Relaxed structures: I4/mcm Zr2Ni(110) on I4/mcm Ir3Si(101)

1 cell of Zr2Ni(110) on 1 of Ir3Si(101), with [001] along [010]; the film is strained by +4.4% and −0.1% in the plane and −2.9% along its normal. The learned potential PET-MAD placed the film on the substrate, for up to three pairs of terminations. DFT then relaxed up to 6 Å on each side of the interface, with the rest of the substrate held and the rest of the film rigid, and the same atoms of each slab alone.

The interface (18 Ir, 6 Ni, 6 Si and 12 Zr atoms), relaxed in r2SCAN+rVV10:
42
Lattice="5.2276 0 0 2.6138 4.7622 0 0 0 38.4" pbc="T T F"
Ir 1.62 1.317 6.786
Si 5.358 3.999 6.842
Ir 2.54 4.018 6.947
Ir 4.231 1.867 7.124
Ir 6.2 2.876 8.848
Si 5.226 0.678 8.972
Ir 2.637 0.681 9.126
Ir 3.602 3.251 9.355
Ir 6.896 4.349 10.962
Si 2.605 2.13 11.254
Ir 5.23 2.142 11.277
Ir 4.264 4.692 11.54
Ir 3.577 0.987 13.151
Si 5.26 3.526 13.385
Ir 2.63 3.567 13.423
Ir 0.984 1.365 13.736
Ir 4.293 2.45 15.327
Ir 2.594 0.227 15.642
Si 5.298 0.267 15.675
Ir 1.683 2.92 15.899
Si 2.668 1.556 17.577
Ir 3.664 3.769 17.663
Ir 5.446 1.646 17.809
Ir 6.268 4.32 18.577
Zr 1.369 0.539 19.961
Zr 4.013 2.27 19.976
Zr 6.565 3.857 21.193
Ni 2.612 1.489 22.109
Ni 5.254 1.488 22.103
Zr 3.928 3.89 22.861
Zr 3.907 0.685 24.304
Zr 1.296 2.348 24.316
Zr 3.897 3.899 25.778
Ni 2.59 1.518 26.518
Ni 5.204 1.518 26.518
Zr 6.509 3.901 27.255
Zr 1.277 0.668 28.773
Zr 3.891 2.366 28.777
Zr 6.51 3.9 30.175
Ni 2.583 1.522 30.955
Ni 5.199 1.521 30.956
Zr 3.895 3.903 31.591

The slab of I4/mcm Ir3Si(101) alone (18 Ir and 6 Si atoms), relaxed in r2SCAN+rVV10:
24
Lattice="5.2276 0 0 2.6138 4.7622 0 0 0 25.6" pbc="T T F"
Ir 1.62 1.317 7.239
Si 5.358 3.999 7.295
Ir 2.54 4.018 7.401
Ir 4.231 1.867 7.577
Ir 6.2 2.876 9.302
Si 5.226 0.678 9.425
Ir 2.637 0.681 9.579
Ir 3.602 3.251 9.809
Ir 6.896 4.349 11.415
Si 2.605 2.13 11.708
Ir 5.23 2.142 11.73
Ir 4.264 4.692 11.993
Ir 3.577 0.987 13.604
Ir 2.623 3.56 13.896
Si 5.233 3.566 13.9
Ir 0.959 1.363 14.192
Ir 4.259 2.446 15.796
Ir 2.605 0.272 16.073
Si 5.272 0.254 16.132
Ir 1.652 2.843 16.338
Ir 3.602 3.796 18.019
Ir 5.262 1.616 18.196
Si 2.446 1.655 18.333
Ir 6.178 4.316 18.405

The strained slab of I4/mcm Zr2Ni(110) alone (6 Ni and 12 Zr atoms), relaxed in r2SCAN+rVV10:
18
Lattice="5.2276 0 0 2.6138 4.7622 0 0 0 25.6" pbc="T T F"
Zr 1.329 0.561 7.1
Zr 3.929 2.393 7.1
Zr 6.55 3.858 8.232
Ni 2.63 1.475 9.086
Ni 5.243 1.476 9.081
Zr 3.936 3.856 9.869
Zr 3.938 0.631 11.289
Zr 1.322 2.318 11.289
Zr 3.936 3.854 12.768
Ni 2.628 1.473 13.508
Ni 5.242 1.473 13.508
Zr 6.548 3.856 14.245
Zr 1.316 0.623 15.762
Zr 3.929 2.321 15.766
Zr 6.548 3.855 17.165
Ni 2.621 1.477 17.945
Ni 5.238 1.476 17.946
Zr 3.934 3.858 18.581

The interface (18 Ir, 6 Ni, 6 Si and 12 Zr atoms), relaxed in r2SCAN+rVV10:
42
Lattice="5.2276 0 0 2.6138 4.7622 0 0 0 38.4" pbc="T T F"
Ir 1.62 1.317 7.024
Si 5.358 3.999 7.08
Ir 2.54 4.018 7.186
Ir 4.231 1.867 7.362
Ir 6.2 2.876 9.087
Si 5.226 0.678 9.21
Ir 2.637 0.681 9.364
Ir 3.602 3.251 9.594
Ir 6.896 4.349 11.2
Si 2.605 2.13 11.493
Ir 5.23 2.142 11.515
Ir 4.264 4.692 11.778
Ir 3.577 0.987 13.389
Si 5.284 3.542 13.635
Ir 2.618 3.561 13.65
Ir 0.985 1.342 13.982
Ir 4.289 2.472 15.52
Ir 2.636 0.283 15.919
Si 5.267 0.293 15.918
Ir 1.681 2.906 16.122
Ir 3.615 3.848 17.818
Si 2.651 1.697 17.974
Ir 5.353 1.799 18.022
Ir 6.202 4.381 18.544
Zr 1.1 0.467 19.998
Ni 2.376 2.911 20.22
Ni 5.022 2.895 20.323
Zr 3.699 0.52 21.259
Zr 6.276 2.112 22.651
Zr 3.665 3.714 22.69
Zr 3.643 0.533 24.169
Ni 2.34 2.915 24.89
Ni 4.954 2.916 24.89
Zr 1.034 0.535 25.631
Zr 3.644 2.069 27.127
Zr 6.257 3.763 27.127
Zr 1.03 0.538 28.593
Ni 2.339 2.922 29.371
Ni 4.95 2.922 29.371
Zr 3.644 0.54 30.245
Zr 6.259 1.997 31.377
Zr 3.643 3.854 31.389

The strained slab of I4/mcm Zr2Ni(110) alone (6 Ni and 12 Zr atoms), relaxed in r2SCAN+rVV10:
18
Lattice="5.2276 0 0 2.6138 4.7622 0 0 0 25.6" pbc="T T F"
Zr 1.173 0.527 7.08
Ni 2.479 2.911 7.673
Ni 5.098 2.911 7.65
Zr 3.788 0.532 8.494
Zr 1.174 2.068 9.855
Zr 3.788 3.755 9.852
Zr 3.788 0.532 11.398
Ni 2.481 2.915 12.088
Ni 5.095 2.915 12.088
Zr 1.175 0.535 12.828
Zr 3.785 2.069 14.324
Zr 6.398 3.763 14.325
Zr 1.171 0.537 15.791
Ni 2.479 2.922 16.568
Ni 5.09 2.922 16.568
Zr 3.785 0.54 17.442
Zr 1.172 1.997 18.574
Zr 3.784 3.854 18.586
